Relaxed crystal structures

Zr5Si2Bi (I4/mcm), relaxed in r2SCAN:
{"group": "I4/mcm", "cell": {"a": 7.107, "c": 13.085}, "sites": [["Zr", "4c", 0, 0, 0], ["Zr", "16l", 0.1653, 0.6653, 0.1377], ["Si", "8h", 0.3714, 0.8714, 0], ["Bi", "4a", 0, 0, 0.25]]}

Zr5GeSb3 (P63/mcm), relaxed in PBEsol:
{"group": "P6_3/mcm", "cell": {"a": 8.578, "c": 5.804}, "sites": [["Zr", "4d", "1/3", "2/3", 0], ["Zr", "6g", 0.2649, 0, 0.25], ["Ge", "2b", 0, 0, 0], ["Sb", "6g", 0.6065, 0, 0.25]]}

ZrPd6Zn (P4/mmm), relaxed in r2SCAN:
{"group": "P4/mmm", "cell": {"a": 5.623, "c": 3.876}, "sites": [["Zr", "1a", 0, 0, 0], ["Pd", "2f", 0, 0.5, 0], ["Pd", "4k", 0.254, 0.254, 0.5], ["Zn", "1c", 0.5, 0.5, 0]]}

ZrPd7 (P4/mmm), relaxed in r2SCAN:
{"group": "P4/mmm", "cell": {"a": 5.578, "c": 3.983}, "sites": [["Zr", "1a", 0, 0, 0], ["Pd", "2f", 0, 0.5, 0], ["Pd", "4k", 0.2505, 0.2505, 0.5], ["Pd", "1c", 0.5, 0.5, 0]]}

ZrRh6Zn (P4/mmm), relaxed in r2SCAN:
{"group": "P4/mmm", "cell": {"a": 5.472, "c": 3.866}, "sites": [["Zr", "1a", 0, 0, 0], ["Rh", "2f", 0, 0.5, 0], ["Rh", "4k", 0.258, 0.258, 0.5], ["Zn", "1c", 0.5, 0.5, 0]]}

Zr4TcZn3 (P4/mmm), relaxed in r2SCAN:
{"group": "P4/mmm", "cell": {"a": 3.336, "c": 13.123}, "sites": [["Zr", "2g", 0, 0, 0.1188], ["Zr", "2g", 0, 0, 0.3734], ["Tc", "1c", 0.5, 0.5, 0], ["Zn", "1d", 0.5, 0.5, 0.5], ["Zn", "2h", 0.5, 0.5, 0.248]]}

Zr4TcZn3 (Im-3m), relaxed in r2SCAN:
{"group": "Im-3m", "cell": {"a": 6.631}, "sites": [["Zr", "8c", 0.25, 0.25, 0.25], ["Tc", "2a", 0, 0, 0], ["Zn", "6b", 0, 0.5, 0.5]]}

Zr4NbZn3 (P4/mmm), relaxed in r2SCAN:
{"group": "P4/mmm", "cell": {"a": 3.385, "c": 13.228}, "sites": [["Zr", "2g", 0, 0, 0.1282], ["Zr", "2g", 0, 0, 0.3766], ["Nb", "1c", 0.5, 0.5, 0], ["Zn", "1d", 0.5, 0.5, 0.5], ["Zn", "2h", 0.5, 0.5, 0.2528]]}
